Relaxed point defects in CN (Pbca)

Each is one defect in a periodic cell, named by the atoms that it adds and removes. Nearby atoms may have rearranged, and its site needn't be the most stable one. Unless it was free, the lattice is the bulk crystal's, which may come from another functional.

P in place of one C atom (C31N32P, charge +1), relaxed in HSE06:
64
Lattice="-6.0392 6.9764 6.0656 -6.0392 6.9764 -6.0656 -6.0392 -6.9764 6.0656" pbc="T T T"
N -7.457 4.449 -3.694
N -7.582 7.981 -3.557
C -6.541 3.896 -3.259
C -8.504 7.349 -3.264
C -5.443 3.217 -2.792
N -7.771 2.423 -0.71
N -7.509 5.934 -0.624
C -8.657 3.024 -0.277
C -6.584 6.452 -0.168
N -10.35 11.789 -0.037
C -11.465 7.524 0.095
C -5.503 0.369 0.219
C -9.707 3.761 0.214
C -3.374 3.724 0.252
N -10.633 8.273 0.373
N -4.549 0.948 0.512
N -4.299 4.308 0.619
N -10.584 4.395 0.616
N -10.383 0.609 0.789
N -13.561 7.969 2.249
N -7.547 4.37 2.361
N -7.713 -2.595 2.463
N -7.638 7.856 2.51
N -7.488 0.937 2.636
C -6.614 3.785 2.706
C -6.742 -3.106 2.819
N -13.766 4.558 2.826
C -8.614 7.316 2.81
C -14.488 7.542 2.791
C -8.449 0.392 2.967
C -12.806 3.932 2.961
C -3.573 -0.356 3.157
C -11.671 3.194 3.205
C -5.477 3.166 3.167
C -9.771 6.673 3.175
C -9.564 -0.291 3.393
N -4.516 -0.949 3.461
N -10.725 2.59 3.471
N -10.744 6.137 3.487
C -15.53 7.034 3.51
N -4.502 2.721 3.596
N -10.548 9.61 3.623
N -10.477 -0.889 3.768
N -7.395 -4.562 5.536
N -7.714 2.563 5.491
N -7.689 5.995 5.477
N -7.32 -1.032 5.599
N -13.628 6.073 5.643
C -6.557 6.191 5.591
C -6.444 -0.321 5.846
N -13.588 2.445 5.799
C -8.685 3.106 5.801
C -8.316 -3.963 5.891
C -14.471 3.179 5.929
P -16.964 6.568 5.927
C -12.673 6.65 5.935
C -15.5 4.074 6.013
C -9.828 3.765 6.181
C -11.54 0.101 6.467
N -10.785 4.322 6.505
N -10.644 0.631 6.966
C -11.629 3.221 9.261
N -10.665 2.653 9.541
N -10.319 -0.37 10.26

P in place of one C atom (C31N32P, atomic moments summing to 0.6 μB), loosely relaxed in HSE06:
64
Lattice="-6.0392 6.9764 6.0656 -6.0392 6.9764 -6.0656 -6.0392 -6.9764 6.0656" pbc="T T T"
N -7.503 4.415 -3.572
N -7.526 7.936 -3.501
C -6.555 3.857 -3.223
C -8.474 7.338 -3.225
N -7.655 2.522 -0.606
N -7.589 5.999 -0.523
C -8.622 3.032 -0.238
C -6.661 6.594 -0.185
C -11.459 7.304 0.115
C -5.485 0.407 0.21
C -9.748 3.695 0.186
C -3.465 3.809 0.243
C -9.579 11.05 0.159
N -10.531 7.907 0.443
N -10.443 11.848 0.374
N -4.538 0.979 0.535
N -10.672 4.292 0.533
N -4.397 4.4 0.582
N -10.399 0.74 0.728
N -13.539 7.945 2.326
N -7.572 4.421 2.444
N -7.628 -2.568 2.533
N -7.511 0.956 2.614
N -13.631 4.44 2.632
N -7.541 7.862 2.557
C -14.478 7.39 2.703
C -6.672 -3.14 2.831
C -6.63 3.845 2.781
C -8.475 0.403 2.924
C -12.688 3.84 2.916
C -8.516 7.32 2.851
C -3.561 -0.348 3.178
C -5.508 3.179 3.21
C -9.672 6.666 3.2
C -11.463 10.161 3.232
C -9.594 -0.287 3.325
C -11.561 3.141 3.27
N -4.51 -0.937 3.465
N -10.646 6.119 3.488
N -10.505 9.597 3.543
N -10.607 2.573 3.582
N -4.561 2.64 3.588
N -10.515 -0.887 3.678
N -7.479 -0.976 5.514
N -7.466 -4.458 5.555
N -13.712 2.555 5.647
N -7.613 2.591 5.555
N -7.694 6.097 5.562
N -13.609 6.151 5.559
C -6.531 -0.388 5.811
C -8.397 -3.872 5.904
C -8.576 3.149 5.859
C -14.606 3.267 5.894
C -6.581 6.179 5.855
C -12.654 6.707 5.887
C -9.712 3.829 6.227
P -16.962 6.467 6.163
C -11.59 0.32 6.283
N -10.663 4.403 6.539
N -10.649 0.893 6.625
C -9.542 -0.254 9.229
C -11.569 3.154 9.238
N -10.599 2.588 9.502
N -10.456 -0.806 9.667

P in place of one C atom (C31N32P, charge -1), loosely relaxed in HSE06:
64
Lattice="-6.0392 6.9764 6.0656 -6.0392 6.9764 -6.0656 -6.0392 -6.9764 6.0656" pbc="T T T"
N -7.639 4.371 -3.406
N -7.542 7.996 -3.424
C -8.481 7.369 -3.186
C -6.651 3.84 -3.139
N -7.564 2.502 -0.524
N -7.587 6.049 -0.46
P -11.271 0.768 -0.316
C -8.579 2.916 -0.156
C -6.62 6.617 -0.189
C -11.437 7.247 0.133
C -5.543 0.375 0.219
C -9.704 3.608 0.225
C -3.676 3.878 0.188
C -9.617 10.742 0.198
N -4.609 0.966 0.549
N -10.573 4.318 0.5
N -10.473 7.787 0.464
N -10.589 11.262 0.538
N -4.623 4.423 0.556
N -10.318 1.006 0.828
N -13.532 4.364 2.404
N -13.452 7.863 2.431
N -7.566 -2.543 2.475
N -7.605 4.381 2.54
N -7.639 0.883 2.561
C -8.682 0.403 2.691
C -14.404 7.273 2.709
N -7.429 7.843 2.675
C -6.588 -3.09 2.751
C -12.585 3.824 2.78
C -6.664 3.799 2.866
C -9.859 -0.248 2.995
C -8.382 7.284 3.006
C -3.567 -0.33 3.185
C -11.53 10.154 3.244
C -5.537 3.116 3.251
C -11.464 3.19 3.254
C -9.545 6.638 3.346
N -10.729 -0.867 3.438
N -4.525 -0.91 3.46
N -10.565 9.581 3.511
N -4.579 2.56 3.572
N -10.545 6.116 3.586
N -10.523 2.674 3.674
N -7.647 -4.265 5.398
N -7.527 -0.903 5.507
N -13.586 6.019 5.514
N -13.546 2.571 5.558
N -7.509 2.573 5.649
N -7.69 5.976 5.745
C -8.591 -3.74 5.801
C -6.55 -0.371 5.814
C -14.509 3.122 5.874
C -8.445 3.188 5.924
C -12.676 6.631 5.873
C -6.704 6.507 6.064
C -11.515 0.321 6.212
C -9.586 3.88 6.252
N -10.558 0.891 6.51
N -10.57 4.412 6.532
C -9.487 -0.419 9.106
C -11.463 3.229 9.127
N -10.436 -0.997 9.415
N -10.492 2.663 9.383

Cr in place of one N atom (C32CrN31, charge -1, atomic moments summing to 1.6 μB), loosely relaxed in r2SCAN+rVV10:
64
Lattice="-6.0392 6.9764 6.0656 -6.0392 6.9764 -6.0656 -6.0392 -6.9764 6.0656" pbc="T T T"
N -7.697 4.319 -3.406
N -7.456 7.926 -3.415
C -8.42 7.32 -3.187
C -6.772 3.73 -3.023
N -7.777 2.612 -0.494
N -7.632 6.026 -0.39
C -8.933 2.819 -0.056
C -6.644 6.587 -0.146
C -9.895 3.814 0.088
C -11.532 7.292 0.114
C -11.57 -0.006 0.2
C -5.408 0.302 0.236
C -3.645 3.769 0.233
Cr -8.489 0.999 0.318
N -10.784 4.521 0.348
C -9.623 10.649 0.295
N -10.563 7.815 0.483
N -4.363 0.72 0.551
C -10.358 0.405 0.693
N -4.618 4.246 0.652
N -10.594 11.11 0.736
C -9.773 0.243 1.955
N -8.578 0.877 2.097
N -7.528 -2.468 2.43
N -13.572 4.423 2.41
N -13.657 7.865 2.436
N -7.567 7.965 2.513
N -7.68 4.354 2.553
C -14.598 7.256 2.74
C -6.601 -3.081 2.769
C -12.606 3.886 2.767
C -6.733 3.76 2.869
C -8.478 7.358 2.901
C -10.305 -0.583 2.995
C -3.516 -0.355 3.184
C -5.622 3.056 3.243
C -11.476 3.257 3.207
C -9.568 6.649 3.319
C -11.706 9.997 3.424
N -4.486 -0.929 3.462
N -4.677 2.462 3.565
N -10.519 2.739 3.614
N -10.508 6.055 3.654
N -10.753 9.392 3.698
N -10.811 -1.217 3.827
N -7.545 -4.197 5.388
N -7.638 -0.792 5.424
N -13.546 2.63 5.453
N -13.663 6.359 5.486
N -7.444 2.681 5.651
C -8.534 -3.755 5.807
C -6.645 -0.288 5.758
N -6.554 6.659 5.779
C -14.52 3.114 5.864
C -8.43 3.221 5.943
C -12.757 6.979 6.023
C -11.543 0.301 6.227
C -9.591 3.856 6.281
N -10.591 0.904 6.51
N -10.583 4.389 6.565
C -9.657 -0.453 9.157
C -11.55 3.154 9.201
N -10.587 -1.091 9.436
N -10.621 2.517 9.483

Cr in place of one N atom (C32CrN31, charge -3, atomic moments summing to 1.6 μB), loosely relaxed in r2SCAN+rVV10:
64
Lattice="-6.0392 6.9764 6.0656 -6.0392 6.9764 -6.0656 -6.0392 -6.9764 6.0656" pbc="T T T"
N -7.606 7.983 -3.463
N -7.721 4.443 -3.323
C -8.573 7.376 -3.234
C -6.792 3.804 -3.032
N -7.836 2.358 -0.626
N -7.645 6.145 -0.468
C -10.39 0.353 -0.225
C -6.655 6.692 -0.192
C -8.846 2.697 -0.011
C -3.783 3.767 0.134
C -5.532 0.396 0.243
C -9.737 3.738 0.203
C -11.449 7.307 0.199
C -9.486 10.767 0.256
Cr -8.753 0.702 0.354
N -4.505 0.922 0.445
N -4.785 4.271 0.441
N -10.597 4.485 0.463
N -10.456 7.85 0.473
N -10.48 11.222 0.653
C -8.957 0.248 2.246
N -7.964 1.001 2.286
N -13.601 4.387 2.466
N -7.571 7.921 2.54
N -7.602 -2.566 2.578
N -7.843 4.31 2.697
C -6.601 -3.116 2.813
C -12.62 3.854 2.792
N -13.722 7.756 2.777
C -8.507 7.333 2.905
C -6.924 3.65 2.971
C -14.713 7.191 3.011
C -9.831 -0.4 3.122
C -3.663 -0.301 3.133
C -11.485 3.212 3.193
C -5.794 2.959 3.298
C -9.622 6.656 3.302
C -11.709 10.062 3.317
N -4.634 -0.887 3.398
N -10.522 2.665 3.549
N -10.725 9.477 3.525
N -4.789 2.443 3.575
N -10.587 6.082 3.607
N -10.646 -0.977 3.727
N -7.605 -4.211 5.517
N -13.429 2.635 5.513
N -6.742 6.541 5.491
N -7.574 -0.835 5.677
C -17.717 6.93 5.688
C -8.635 -3.769 5.828
N -7.438 2.678 5.839
C -6.574 -0.3 5.939
C -14.379 3.201 5.876
N -13.659 6.024 5.873
C -8.425 3.264 6.064
C -12.825 6.867 6.141
C -11.55 0.376 6.215
C -9.579 3.935 6.305
N -10.584 0.949 6.516
N -10.585 4.502 6.493
N -10.752 -1.212 9.11
C -9.82 -0.517 9.209
C -11.488 3.195 9.159
N -10.508 2.608 9.394

Cr in place of one N atom (C32CrN31, charge -2, atomic moments summing to 0.9 μB), loosely relaxed in r2SCAN+rVV10:
64
Lattice="-6.0392 6.9764 6.0656 -6.0392 6.9764 -6.0656 -6.0392 -6.9764 6.0656" pbc="T T T"
N -7.741 4.34 -3.38
N -7.482 7.907 -3.435
C -8.448 7.294 -3.231
C -6.815 3.772 -2.971
C -5.704 3.067 -2.599
N -7.646 6.091 -0.375
N -7.646 2.828 -0.287
C -6.708 0.166 -0.065
C -6.636 6.614 -0.134
C -8.86 2.931 0.023
C -5.333 0.308 0.094
C -9.879 3.875 0.108
C -11.559 7.272 0.096
C -3.717 3.721 0.229
N -10.84 4.503 0.332
C -9.612 10.667 0.291
N -4.247 0.627 0.394
Cr -8.329 1.114 0.368
N -10.579 7.779 0.459
C -10.345 0.426 0.607
N -4.672 4.221 0.66
N -10.609 11.023 0.768
C -9.837 0.329 1.885
N -8.605 0.924 2.088
N -13.576 4.297 2.323
N -7.536 -2.505 2.486
N -13.657 7.856 2.493
N -7.607 7.973 2.505
N -7.687 4.434 2.636
C -12.59 3.808 2.693
C -6.6 -3.112 2.81
C -10.419 -0.447 2.937
C -6.799 3.731 2.889
C -14.532 7.195 2.878
C -8.521 7.364 2.881
C -3.541 -0.39 3.129
C -5.733 2.937 3.206
C -11.445 3.24 3.174
C -9.622 6.65 3.258
N -4.502 -0.975 3.413
N -4.804 2.3 3.489
N -10.577 6.055 3.548
N -10.48 2.784 3.634
N -10.794 9.418 3.71
N -10.904 -1.094 3.777
N -7.626 -4.251 5.367
N -7.679 -0.79 5.416
N -13.511 2.714 5.438
N -13.651 6.417 5.545
C -6.682 -0.295 5.748
N -7.438 2.716 5.715
N -6.429 6.431 5.658
C -8.615 -3.814 5.791
C -14.49 3.194 5.84
C -8.432 3.256 5.977
C -17.53 6.839 6.168
C -11.519 0.291 6.258
C -9.612 3.866 6.292
N -10.566 0.88 6.567
N -10.631 4.351 6.565
C -11.541 3.127 9.227
C -9.538 -0.586 9.302
N -10.428 -1.299 9.521
N -10.609 2.489 9.497

Cr in place of one N atom (C32CrN31, atomic moments summing to 1 μB), loosely relaxed in r2SCAN+rVV10:
64
Lattice="-6.0392 6.9764 6.0656 -6.0392 6.9764 -6.0656 -6.0392 -6.9764 6.0656" pbc="T T T"
N -7.655 4.328 -3.528
N -7.308 7.833 -3.278
C -6.778 3.704 -3.093
C -8.286 7.254 -3.04
N -8.059 2.501 -0.622
N -7.583 5.829 -0.324
C -6.639 6.467 -0.093
C -9.11 2.823 -0.04
C -11.574 7.339 0.105
C -11.797 -0.066 0.154
C -4.923 0.314 0.177
C -10 3.862 0.2
Cr -8.787 0.939 0.271
C -3.58 3.853 0.255
C -9.651 10.591 0.328
N -10.832 4.613 0.513
N -10.611 7.846 0.509
C -10.568 0.335 0.634
N -3.92 0.748 0.579
N -4.56 4.268 0.72
N -10.595 11.119 0.752
C -9.96 0.185 1.897
N -8.77 0.874 2.02
N -7.455 -2.309 2.283
N -13.719 7.899 2.329
N -7.603 7.996 2.444
N -7.659 4.309 2.554
N -13.614 4.445 2.573
C -6.591 -2.981 2.671
C -14.65 7.29 2.661
C -8.495 7.357 2.823
C -6.702 3.737 2.882
C -12.645 3.882 2.879
C -10.409 -0.651 2.957
C -3.404 -0.395 3.306
C -5.586 3.041 3.259
C -11.505 3.231 3.258
C -9.564 6.622 3.252
C -11.769 9.939 3.446
N -4.396 -0.955 3.533
N -4.643 2.437 3.568
N -10.536 2.69 3.601
N -10.488 6.026 3.627
N -10.797 -1.292 3.843
N -10.872 9.308 3.829
N -7.491 -4.08 5.346
N -7.648 -0.742 5.324
N -13.577 2.557 5.496
N -7.493 2.657 5.601
N -13.316 6.693 5.569
C -6.672 -0.238 5.703
C -8.469 -3.636 5.79
N -6.793 6.622 5.756
C -12.194 6.885 5.834
C -14.559 3.026 5.905
C -8.472 3.205 5.899
C -9.616 3.87 6.236
C -11.579 0.256 6.255
N -10.66 0.919 6.509
N -10.584 4.452 6.506
C -9.678 -0.423 9.159
C -11.603 3.192 9.155
N -10.731 2.5 9.487
N -10.56 -1.07 9.554

Cr in place of one N atom (C32CrN31, charge +1), loosely relaxed in r2SCAN+rVV10:
64
Lattice="-6.0392 6.9764 6.0656 -6.0392 6.9764 -6.0656 -6.0392 -6.9764 6.0656" pbc="T T T"
N -7.634 4.156 -3.504
N -7.401 7.881 -3.459
C -8.363 7.306 -3.15
C -8.434 2.962 -0.672
N -7.611 2.12 -0.558
C -9.43 3.83 -0.355
N -7.484 5.892 -0.353
C -6.544 6.552 -0.185
C -11.524 0.454 0.006
C -3.657 3.743 0.208
C -11.675 7.268 0.229
C -5.437 0.182 0.328
C -9.612 10.6 0.341
N -4.715 4.158 0.446
N -10.231 4.323 0.373
C -10.548 1.291 0.459
N -10.687 7.72 0.643
N -4.514 0.809 0.654
N -10.566 11.171 0.679
Cr -9.43 2.322 1.181
N -7.825 3.559 2.137
N -8.179 0.927 2.244
C -9.181 0.323 2.428
N -10.733 2.837 2.517
N -7.629 -2.387 2.638
C -6.777 3.507 2.629
N -13.859 7.755 2.624
N -7.527 7.991 2.574
C -12.71 10.55 2.849
C -6.702 -3.029 2.919
C -10.126 -0.525 2.942
C -11.713 3.296 2.936
C -8.405 7.331 2.953
C -12.906 3.911 3.139
C -5.564 3.226 3.193
N -13.941 4.44 3.191
C -11.592 9.865 3.242
C -3.453 -0.334 3.31
N -10.929 -1.203 3.435
C -9.42 6.524 3.388
N -10.648 9.299 3.613
N -4.412 -0.889 3.663
N -4.561 2.858 3.651
N -10.27 5.819 3.75
N -7.779 -0.735 5.422
N -7.569 2.746 5.365
N -13.582 2.369 5.676
N -6.327 6.705 5.691
N -7.354 -4.083 5.842
C -6.794 -0.26 5.815
C -8.502 3.251 5.838
N -13.563 5.87 5.774
C -8.438 -3.711 6.029
C -11.461 0.339 6.045
C -14.533 2.941 6.017
C -12.587 6.442 6.04
N -10.494 0.971 6.17
C -9.619 3.84 6.36
N -10.582 4.337 6.78
C -8.843 0.248 8.836
C -10.048 -0.384 8.977
N -11.074 -0.921 9.061
C -11.653 3.197 9.339
N -10.731 2.573 9.671

Cr in place of one N atom (C32CrN31, atomic moments summing to 1.2 μB), loosely relaxed in HSE06:
64
Lattice="-6.0392 6.9764 6.0656 -6.0392 6.9764 -6.0656 -6.0392 -6.9764 6.0656" pbc="T T T"
N -7.655 4.325 -3.531
N -7.321 7.841 -3.27
C -6.783 3.704 -3.101
C -8.291 7.263 -3.032
N -8.066 2.509 -0.645
N -7.582 5.842 -0.313
C -9.108 2.818 -0.063
C -6.641 6.471 -0.087
C -11.578 7.348 0.097
C -11.821 -0.033 0.185
C -4.882 0.309 0.188
Cr -8.829 0.961 0.226
C -9.995 3.859 0.205
C -3.575 3.845 0.256
C -9.655 10.594 0.319
N -10.825 4.602 0.515
N -10.622 7.85 0.501
N -3.888 0.746 0.581
C -10.589 0.364 0.664
N -4.551 4.253 0.715
N -10.595 11.118 0.737
C -9.961 0.179 1.906
N -8.791 0.839 2.006
N -7.447 -2.303 2.287
N -13.728 7.88 2.328
N -7.6 8.001 2.456
N -7.659 4.309 2.559
N -13.615 4.438 2.58
C -6.589 -2.974 2.669
C -14.655 7.274 2.652
C -8.485 7.361 2.827
C -6.711 3.735 2.881
C -12.652 3.882 2.885
C -10.41 -0.669 2.966
C -3.413 -0.393 3.311
C -5.591 3.032 3.252
C -11.508 3.23 3.273
C -9.558 6.62 3.253
C -11.773 9.933 3.443
N -4.4 -0.947 3.53
N -4.652 2.431 3.553
N -10.546 2.696 3.621
N -10.476 6.027 3.622
N -10.785 -1.313 3.846
N -10.886 9.303 3.825
N -7.651 -0.726 5.31
N -7.485 -4.085 5.352
N -13.581 2.559 5.496
N -7.488 2.668 5.595
N -13.271 6.668 5.583
C -6.682 -0.226 5.689
C -8.457 -3.641 5.788
N -6.806 6.636 5.79
C -14.556 3.027 5.898
C -8.461 3.212 5.891
C -12.168 6.886 5.854
C -9.609 3.88 6.23
C -11.575 0.261 6.257
N -10.657 0.916 6.504
N -10.572 4.457 6.496
C -9.688 -0.438 9.156
C -11.6 3.192 9.153
N -10.732 2.503 9.476
N -10.563 -1.076 9.556

Cr in place of one N atom (C32CrN31, charge -1, atomic moments summing to 1.6 μB), loosely relaxed in HSE06:
64
Lattice="-6.0392 6.9764 6.0656 -6.0392 6.9764 -6.0656 -6.0392 -6.9764 6.0656" pbc="T T T"
N -7.677 4.336 -3.429
N -7.465 7.927 -3.41
C -8.421 7.323 -3.181
C -6.763 3.743 -3.053
N -7.803 2.629 -0.499
N -7.63 6.027 -0.375
C -6.65 6.586 -0.132
C -6.746 0.058 -0.016
C -8.947 2.809 -0.04
C -9.905 3.813 0.119
C -11.546 7.305 0.105
C -11.529 -0.024 0.207
C -3.652 3.753 0.235
C -5.413 0.301 0.266
Cr -8.469 1.014 0.298
C -9.624 10.643 0.284
N -10.785 4.523 0.364
N -10.58 7.815 0.474
N -4.365 0.7 0.562
C -10.303 0.374 0.684
N -4.619 4.224 0.651
N -10.593 11.092 0.722
C -9.727 0.232 1.951
N -8.564 0.879 2.087
N -7.518 -2.458 2.432
N -13.577 4.414 2.418
N -13.675 7.859 2.418
N -7.568 7.953 2.525
N -7.685 4.356 2.57
C -14.605 7.245 2.718
C -6.602 -3.075 2.767
C -12.619 3.883 2.777
C -6.749 3.756 2.878
C -8.473 7.352 2.91
C -10.275 -0.57 3.009
C -3.518 -0.359 3.193
C -5.637 3.042 3.247
C -11.487 3.253 3.229
C -9.57 6.64 3.324
C -11.699 9.998 3.398
N -4.479 -0.934 3.466
N -4.697 2.45 3.559
N -10.54 2.736 3.639
N -10.507 6.052 3.651
N -10.76 9.389 3.677
N -10.764 -1.205 3.839
N -7.553 -4.216 5.393
N -7.651 -0.769 5.405
N -13.656 6.428 5.448
N -13.542 2.634 5.454
N -7.451 2.704 5.649
C -6.666 -0.271 5.742
C -8.535 -3.773 5.807
N -6.515 6.638 5.811
C -14.511 3.113 5.855
C -8.43 3.242 5.934
C -11.545 0.304 6.239
C -9.597 3.877 6.272
N -10.598 0.903 6.513
N -10.585 4.402 6.551
C -9.663 -0.474 9.141
C -11.553 3.147 9.199
N -10.583 -1.108 9.427
N -10.636 2.506 9.478

Cr in place of one N atom (C32CrN31, charge -3, atomic moments summing to 1.7 μB), loosely relaxed in HSE06:
64
Lattice="-6.0392 6.9764 6.0656 -6.0392 6.9764 -6.0656 -6.0392 -6.9764 6.0656" pbc="T T T"
N -7.606 7.98 -3.473
N -7.711 4.457 -3.334
C -8.562 7.372 -3.24
C -6.788 3.819 -3.051
N -7.846 2.369 -0.616
N -7.638 6.136 -0.463
C -10.38 0.36 -0.233
C -6.653 6.679 -0.196
C -8.846 2.696 0.011
C -6.822 -0.073 0.099
C -3.78 3.769 0.133
C -5.547 0.426 0.248
C -9.732 3.748 0.23
C -11.458 7.323 0.19
C -9.521 10.75 0.257
Cr -8.741 0.725 0.356
N -4.53 0.95 0.438
N -4.776 4.265 0.439
N -10.586 4.492 0.48
N -10.469 7.857 0.46
N -10.51 11.199 0.647
C -8.953 0.234 2.236
N -7.959 0.967 2.288
N -13.598 4.381 2.476
N -7.576 7.914 2.547
N -7.602 -2.582 2.592
N -7.84 4.309 2.724
C -6.599 -3.114 2.811
C -12.624 3.851 2.798
N -13.715 7.749 2.773
C -8.505 7.332 2.91
C -6.927 3.654 2.994
C -14.701 7.189 2.998
C -9.829 -0.417 3.113
C -3.655 -0.309 3.134
C -11.486 3.205 3.202
C -5.792 2.957 3.313
C -9.627 6.654 3.305
C -11.705 10.067 3.297
N -4.619 -0.89 3.397
N -10.731 9.479 3.504
N -4.791 2.44 3.572
N -10.532 2.66 3.559
N -10.591 6.088 3.6
N -10.639 -0.984 3.718
N -7.605 -4.21 5.518
N -13.468 2.617 5.515
N -6.731 6.554 5.514
N -7.58 -0.822 5.673
C -17.709 6.941 5.69
C -8.626 -3.769 5.827
N -7.431 2.683 5.841
C -6.588 -0.287 5.93
C -14.41 3.178 5.876
N -13.64 6.017 5.914
C -8.413 3.269 6.063
C -11.542 0.367 6.205
C -9.57 3.942 6.301
N -10.582 0.936 6.503
N -10.574 4.505 6.483
N -10.738 -1.212 9.098
C -11.474 3.198 9.143
C -9.812 -0.524 9.189
N -10.503 2.609 9.366

Cr in place of one N atom (C32CrN31, charge -2, atomic moments summing to 1 μB), loosely relaxed in HSE06:
64
Lattice="-6.0392 6.9764 6.0656 -6.0392 6.9764 -6.0656 -6.0392 -6.9764 6.0656" pbc="T T T"
N -7.732 4.342 -3.381
N -7.509 7.918 -3.44
C -8.464 7.306 -3.237
C -6.808 3.779 -2.982
C -5.69 3.073 -2.613
N -7.651 6.117 -0.377
N -7.683 2.816 -0.321
C -6.643 6.623 -0.135
C -6.702 0.169 -0.041
C -8.876 2.912 0.028
C -5.322 0.293 0.126
C -9.889 3.87 0.127
C -11.566 7.283 0.084
C -3.701 3.722 0.229
N -10.829 4.517 0.333
C -9.61 10.666 0.297
N -4.235 0.6 0.399
Cr -8.344 1.096 0.355
N -10.593 7.791 0.439
C -10.335 0.418 0.613
N -4.647 4.224 0.656
N -10.602 11.016 0.769
C -9.835 0.326 1.886
N -8.608 0.912 2.077
N -13.559 4.304 2.325
N -7.537 -2.519 2.498
N -13.661 7.853 2.485
N -7.603 7.97 2.516
C -12.586 3.814 2.702
N -7.688 4.453 2.653
C -6.605 -3.121 2.816
C -10.423 -0.44 2.947
C -6.807 3.752 2.9
C -14.53 7.19 2.854
C -8.514 7.366 2.88
C -3.557 -0.387 3.127
C -5.74 2.949 3.21
C -11.443 3.242 3.198
C -9.624 6.65 3.249
N -4.51 -0.971 3.412
N -4.821 2.309 3.484
N -10.573 6.057 3.525
N -10.491 2.79 3.665
N -10.784 9.433 3.69
N -10.905 -1.078 3.785
N -7.622 -4.267 5.368
N -7.688 -0.778 5.419
N -13.514 2.72 5.432
N -13.633 6.423 5.544
C -6.695 -0.288 5.742
N -7.436 2.71 5.712
N -6.434 6.43 5.695
C -8.599 -3.824 5.79
C -14.483 3.194 5.841
C -8.421 3.248 5.974
C -17.531 6.833 6.186
C -11.515 0.29 6.26
C -9.604 3.861 6.294
N -10.564 0.865 6.569
N -10.614 4.347 6.567
C -11.543 3.112 9.224
C -9.539 -0.595 9.278
N -10.422 -1.303 9.5
N -10.617 2.473 9.479

Cr in place of one N atom (C32CrN31, charge +1), loosely relaxed in HSE06:
64
Lattice="-6.0392 6.9764 6.0656 -6.0392 6.9764 -6.0656 -6.0392 -6.9764 6.0656" pbc="T T T"
N -7.622 4.158 -3.512
N -7.411 7.88 -3.461
C -8.367 7.31 -3.156
C -8.436 2.963 -0.668
N -7.619 2.131 -0.558
C -9.442 3.823 -0.337
N -7.482 5.896 -0.341
C -6.549 6.553 -0.18
C -11.527 0.455 0.019
C -3.657 3.744 0.204
C -11.672 7.267 0.232
C -5.429 0.187 0.324
C -9.62 10.605 0.337
N -4.709 4.158 0.435
N -10.248 4.314 0.364
C -10.538 1.291 0.49
N -4.511 0.809 0.644
N -10.69 7.716 0.643
N -10.568 11.175 0.669
Cr -9.438 2.308 1.193
N -7.826 3.548 2.146
N -8.17 0.925 2.251
C -9.156 0.322 2.445
N -10.751 2.836 2.52
N -7.631 -2.391 2.645
C -6.783 3.49 2.632
N -13.857 7.744 2.623
N -7.533 7.986 2.579
C -12.705 10.554 2.836
C -6.71 -3.03 2.918
C -11.72 3.3 2.932
C -10.111 -0.528 2.952
C -8.401 7.328 2.958
C -12.918 3.918 3.145
C -5.562 3.214 3.197
N -13.944 4.447 3.192
C -11.585 9.862 3.233
C -3.464 -0.331 3.304
N -10.915 -1.197 3.437
C -9.419 6.513 3.391
N -4.565 2.848 3.649
N -10.648 9.297 3.602
N -4.418 -0.881 3.653
N -10.262 5.811 3.75
N -7.775 -0.728 5.423
N -7.566 2.755 5.365
N -13.59 2.373 5.678
N -6.323 6.714 5.708
N -7.352 -4.078 5.85
C -6.796 -0.257 5.815
C -8.494 3.258 5.832
N -13.555 5.877 5.772
C -8.43 -3.707 6.03
C -11.463 0.35 6.041
C -14.535 2.942 6.015
C -12.585 6.446 6.035
N -10.502 0.979 6.158
C -9.618 3.848 6.354
N -10.575 4.341 6.77
C -8.835 0.242 8.833
C -10.046 -0.392 8.976
N -11.065 -0.927 9.059
C -11.656 3.191 9.331
N -10.738 2.57 9.652
